Relaxed crystal structures

Zn2In2NbN5 (R-3m), relaxed in r2SCAN:
{"group": "R-3m", "cell": {"a": 3.184, "c": 41.199}, "sites": [["Zn", "6c", 0, 0, 0.26], ["In", "6c", 0, 0, 0.1321], ["Nb", "3a", 0, 0, 0], ["N", "3b", 0, 0, 0.5], ["N", "6c", 0, 0, 0.3079], ["N", "6c", 0, 0, 0.4302]]}

Zn2In2NbN5 (P21), relaxed in r2SCAN:
{"group": "P2_1", "cell": {"a": 5.897, "b": 5.463, "c": 9.002, "beta": 109.09}, "sites": [["Nb", "2a", 0.2261, 0, 0.798], ["Zn", "2a", 0.8404, -0.001, 0.0066], ["In", "2a", 0.4281, -0.004, 0.191], ["Zn", "2a", 0.0326, -0.0001, 0.4005], ["In", "2a", 0.6396, 0.0013, 0.5996], ["N", "2a", 0.2203, 0.3561, 0.7989], ["N", "2a", 0.8486, 0.3754, 0.0196], ["N", "2a", 0.4469, 0.395, 0.189], ["N", "2a", 0.0097, 0.3768, 0.3933], ["N", "2a", 0.6446, 0.393, 0.6036]]}

Zn2In2NbN5 (Cmc21), relaxed in r2SCAN:
{"group": "Cmc2_1", "cell": {"a": 3.353, "b": 5.953, "c": 28.306}, "sites": [["Zn", "4a", 0, 0.008, 0], ["Zn", "4a", 0, 0.2984, 0.416], ["In", "4a", 0, 0.0319, 0.8208], ["In", "4a", 0, 0.2989, 0.2164], ["Nb", "4a", 0, 0.2976, 0.602], ["N", "4a", 0, 0.0143, 0.5657], ["N", "4a", 0, 0.0307, 0.7415], ["N", "4a", 0, 0.0322, 0.937], ["N", "4a", 0, 0.297, 0.1368], ["N", "4a", 0, 0.2971, 0.3451]]}

Zn2In2NbN5 (Pna21), relaxed in r2SCAN:
{"group": "Pna2_1", "cell": {"a": 5.868, "b": 17.011, "c": 5.504}, "sites": [["Nb", "4a", 0.826, 0.8986, 0], ["Zn", "4a", 0.336, -0.0041, -0.0008], ["In", "4a", 0.8313, 0.0947, 0], ["In", "4a", 0.3402, 0.2004, 0.0009], ["Zn", "4a", 0.6732, 0.1999, 0.5051], ["N", "4a", 0.8219, 0.9057, 0.3559], ["N", "4a", 0.3374, 0.0102, 0.371], ["N", "4a", 0.8547, 0.1003, 0.3938], ["N", "4a", 0.3308, 0.1967, 0.3957], ["N", "4a", 0.6763, 0.1975, 0.8698]]}

Zn2In2NbN5 (P21), relaxed in r2SCAN:
{"group": "P2_1", "cell": {"a": 5.853, "b": 5.466, "c": 34.266, "beta": 90}, "sites": [["In", "2a", 0.8286, -0.0033, 0.5539], ["Zn", "2a", 0.3279, -0.0028, 0.6059], ["In", "2a", 0.8297, -0.0033, 0.6572], ["Zn", "2a", 0.3325, -0.001, 0.7062], ["Nb", "2a", 0.823, 0.0012, 0.7555], ["Zn", "2a", 0.3334, -0.0003, 0.8039], ["In", "2a", 0.832, 0, 0.8533], ["Zn", "2a", 0.3337, -0.0001, 0.9024], ["Nb", "2a", 0.8235, 0.0012, 0.9511], ["Zn", "2a", 0.3338, -0.0001, -0.0003], ["In", "2a", 0.8322, -0.0001, 0.049], ["Zn", "2a", 0.334, 0, 0.098], ["Nb", "2a", 0.8237, 0.0012, 0.1468], ["Zn", "2a", 0.3344, 0.0002, 0.1952], ["In", "2a", 0.8329, 0, 0.2448], ["Zn", "2a", 0.3378, 0.0014, 0.2927], ["Nb", "2a", 0.8279, 0.0016, 0.3427], ["In", "2a", 0.3378, 0.0037, 0.3942], ["In", "2a", 0.8303, 0.0018, 0.4459], ["In", "2a", 0.3273, -0.0035, 0.5017], ["N", "2a", 0.8204, 0.3893, 0.5533], ["N", "2a", 0.3142, 0.3755, 0.6097], ["N", "2a", 0.8502, 0.396, 0.6587], ["N", "2a", 0.3352, 0.3762, 0.703], ["N", "2a", 0.8188, 0.358, 0.7556], ["N", "2a", 0.3365, 0.3765, 0.8071], ["N", "2a", 0.8546, 0.3975, 0.8533], ["N", "2a", 0.3371, 0.3765, 0.8991], ["N", "2a", 0.8195, 0.3576, 0.9511], ["N", "2a", 0.3372, 0.3765, 0.0029], ["N", "2a", 0.8548, 0.3975, 0.0489], ["N", "2a", 0.3374, 0.3765, 0.0948], ["N", "2a", 0.8196, 0.3575, 0.1468], ["N", "2a", 0.3376, 0.3765, 0.1985], ["N", "2a", 0.8552, 0.3974, 0.2448], ["N", "2a", 0.3387, 0.3768, 0.2902], ["N", "2a", 0.8215, 0.3552, 0.3428], ["N", "2a", 0.3448, 0.3935, 0.3937], ["N", "2a", 0.8208, 0.3918, 0.444], ["N", "2a", 0.3222, 0.3887, 0.5006]]}

Zn2In2NbN5 (P1), relaxed in r2SCAN:
{"group": "P1", "cell": {"a": 6.791, "b": 14.848, "c": 5.483, "alpha": 89.88, "beta": 89.94, "gamma": 96.43}, "sites": [["Nb", "1a", 0, 0, 0], ["Zn", "1a", 0.5037, -0.0003, -0.0027], ["Zn", "1a", 0.035, 0.1321, 0.5006], ["Nb", "1a", 0.5369, 0.1305, 0.5003], ["In", "1a", 0.3024, 0.1975, -0.0002], ["Zn", "1a", 0.8014, 0.1937, -0.0006], ["Zn", "1a", 0.3358, 0.3304, 0.498], ["In", "1a", 0.8334, 0.3273, 0.4967], ["Nb", "1a", 0.0988, 0.3916, -0.0042], ["Zn", "1a", 0.6006, 0.3924, -0.0049], ["Zn", "1a", 0.133, 0.5228, 0.4938], ["Nb", "1a", 0.6303, 0.5216, 0.4938], ["In", "1a", 0.3967, 0.5889, -0.0078], ["Zn", "1a", 0.8965, 0.5845, -0.0041], ["Zn", "1a", 0.4344, 0.7218, 0.4974], ["In", "1a", 0.9339, 0.7168, 0.4997], ["In", "1a", 0.2, 0.7894, -0.0002], ["In", "1a", 0.6991, 0.7878, 0.0004], ["In", "1a", 0.2359, 0.9257, 0.4966], ["In", "1a", 0.7317, 0.9258, 0.496], ["N", "1a", 0.0032, 0.002, 0.3561], ["N", "1a", 0.5028, 0.0056, 0.3734], ["N", "1a", 0.0274, 0.1228, 0.8763], ["N", "1a", 0.5426, 0.1289, 0.8548], ["N", "1a", 0.3116, 0.1931, 0.397], ["N", "1a", 0.7905, 0.1879, 0.3767], ["N", "1a", 0.3267, 0.3334, 0.8728], ["N", "1a", 0.8429, 0.3259, 0.8932], ["N", "1a", 0.1084, 0.3912, 0.3509], ["N", "1a", 0.5929, 0.3967, 0.37], ["N", "1a", 0.1223, 0.5142, 0.8709], ["N", "1a", 0.6378, 0.5195, 0.8479], ["N", "1a", 0.4063, 0.5857, 0.3892], ["N", "1a", 0.8869, 0.5782, 0.3723], ["N", "1a", 0.4325, 0.7234, 0.8617], ["N", "1a", 0.9328, 0.7148, 0.8886], ["N", "1a", 0.2089, 0.7902, 0.3882], ["N", "1a", 0.6941, 0.7908, 0.3886], ["N", "1a", 0.227, 0.9375, 0.8937], ["N", "1a", 0.7452, 0.9358, 0.8933]]}

Zn2In2NbN5 (P21), relaxed in r2SCAN:
{"group": "P2_1", "cell": {"a": 8.967, "b": 5.464, "c": 11.851, "beta": 109.3}, "sites": [["Nb", "2a", 0.9115, 0, 0.7765], ["Zn", "2a", 0.3015, 0.0007, 0.8677], ["In", "2a", 0.7036, -0.0001, 0.9694], ["Zn", "2a", 0.0997, -0.0009, 0.0649], ["Nb", "2a", 0.5004, 0.0013, 0.1646], ["Zn", "2a", 0.8949, -0.0009, 0.2629], ["In", "2a", 0.2904, -0.0037, 0.361], ["In", "2a", 0.6985, 0.0004, 0.4649], ["In", "2a", 0.1047, -0.0005, 0.5729], ["Zn", "2a", 0.5045, -0.0019, 0.6725], ["N", "2a", 0.9149, 0.3561, 0.7787], ["N", "2a", 0.3107, 0.3767, 0.8633], ["N", "2a", 0.6914, 0.3975, 0.9615], ["N", "2a", 0.0918, 0.3752, 0.0699], ["N", "2a", 0.5053, 0.3567, 0.168], ["N", "2a", 0.9022, 0.3765, 0.2534], ["N", "2a", 0.2838, 0.3952, 0.352], ["N", "2a", 0.6841, 0.3917, 0.462], ["N", "2a", 0.0973, 0.3914, 0.574], ["N", "2a", 0.5052, 0.3746, 0.6809]]}

Zn2In2NbN5 (C2), relaxed in r2SCAN:
{"group": "C2", "cell": {"a": 10.551, "b": 4.815, "c": 10.786, "beta": 91.25}, "sites": [["In", "2a", 0, 0, 0], ["Zn", "4c", 0.2, 0.5007, 0.0986], ["Nb", "4c", 0.3998, 0.001, 0.1946], ["Zn", "4c", 0.6025, 0.5036, 0.2937], ["In", "4c", 0.7978, 0.0012, 0.3945], ["In", "2b", 0, 0.4925, 0.5], ["N", "4c", 0.846, 0.7352, 0.0555], ["N", "4c", 0.0458, 0.2719, 0.153], ["N", "4c", 0.2553, 0.7705, 0.2374], ["N", "4c", 0.4536, 0.2382, 0.3352], ["N", "4c", 0.6489, 0.7293, 0.4435]]}

Zn2In2NbN5 (P21), relaxed in r2SCAN:
{"group": "P2_1", "cell": {"a": 8.979, "b": 5.468, "c": 23.668, "beta": 109.46}, "sites": [["Nb", "2a", 0.8189, 0, 0.6928], ["Zn", "2a", 0.2095, 0.0001, 0.7389], ["In", "2a", 0.6112, -0.001, 0.7892], ["Zn", "2a", 0.0084, -0.0007, 0.8371], ["Nb", "2a", 0.4105, 0.0009, 0.8879], ["Zn", "2a", 0.8032, -0.0004, 0.9351], ["In", "2a", 0.2033, -0.0008, 0.9844], ["Zn", "2a", 0.6001, -0.0004, 0.0324], ["Nb", "2a", 1.0028, 0.0007, 0.0833], ["Zn", "2a", 0.3951, -0.0003, 0.13], ["In", "2a", 0.7955, -0.0004, 0.1798], ["Zn", "2a", 0.1918, -0.001, 0.2276], ["Nb", "2a", 0.5934, 0.0008, 0.2778], ["Zn", "2a", 0.9877, -0.001, 0.3269], ["In", "2a", 0.3836, -0.0031, 0.3751], ["In", "2a", 0.7927, -0.0007, 0.4291], ["In", "2a", 0.1931, -0.0042, 0.483], ["In", "2a", 0.6032, -0.0021, 0.5368], ["In", "2a", 0.0147, -0.0004, 0.5915], ["Zn", "2a", 0.4096, -0.0022, 0.6402], ["N", "2a", 0.8224, 0.356, 0.6939], ["N", "2a", 0.2181, 0.3759, 0.7363], ["N", "2a", 0.5993, 0.3966, 0.7852], ["N", "2a", 1, 0.3754, 0.8396], ["N", "2a", 0.4139, 0.3571, 0.8891], ["N", "2a", 0.8088, 0.3753, 0.9313], ["N", "2a", 0.1902, 0.3966, 0.9799], ["N", "2a", 0.5921, 0.3758, 0.035], ["N", "2a", 0.0061, 0.357, 0.0843], ["N", "2a", 0.4006, 0.3755, 0.1264], ["N", "2a", 0.7824, 0.397, 0.1755], ["N", "2a", 0.1842, 0.3752, 0.2304], ["N", "2a", 0.598, 0.3562, 0.2794], ["N", "2a", -0.0049, 0.3761, 0.3221], ["N", "2a", 0.3769, 0.395, 0.3715], ["N", "2a", 0.7781, 0.3901, 0.4271], ["N", "2a", 0.1912, 0.3889, 0.4821], ["N", "2a", 0.5978, 0.39, 0.5366], ["N", "2a", 1.0047, 0.3904, 0.5917], ["N", "2a", 0.4123, 0.3741, 0.6451]]}

Zn2InNbN4 (Pmn21), relaxed in r2SCAN:
{"group": "Pmn2_1", "cell": {"a": 6.779, "b": 5.772, "c": 5.414}, "sites": [["Nb", "2a", 0, 0.823, 0.001], ["In", "2a", 0, 0.1717, 0.4988], ["Zn", "4b", 0.2489, 0.3323, -0.0005], ["N", "2a", 0, 0.8182, 0.3598], ["N", "2a", 0, 0.1485, 0.8987], ["N", "4b", 0.2654, 0.3359, 0.3769]]}

Zn2InNbN4 (Pc), relaxed in r2SCAN:
{"group": "Pn", "cell": {"a": 6.7, "b": 5.838, "c": 5.419, "beta": 90.15}, "sites": [["Nb", "2a", 0, 0.8357, 0], ["Zn", "2a", 0.2483, 0.327, 0.0002], ["Zn", "2a", 0.4984, 0.8355, -0.0003], ["In", "2a", 0.7503, 0.3387, -0.0008], ["N", "2a", 0.9912, 0.8362, 0.358], ["N", "2a", 0.2569, 0.3136, 0.378], ["N", "2a", 0.5065, 0.8508, 0.3772], ["N", "2a", 0.7403, 0.3331, 0.399]]}
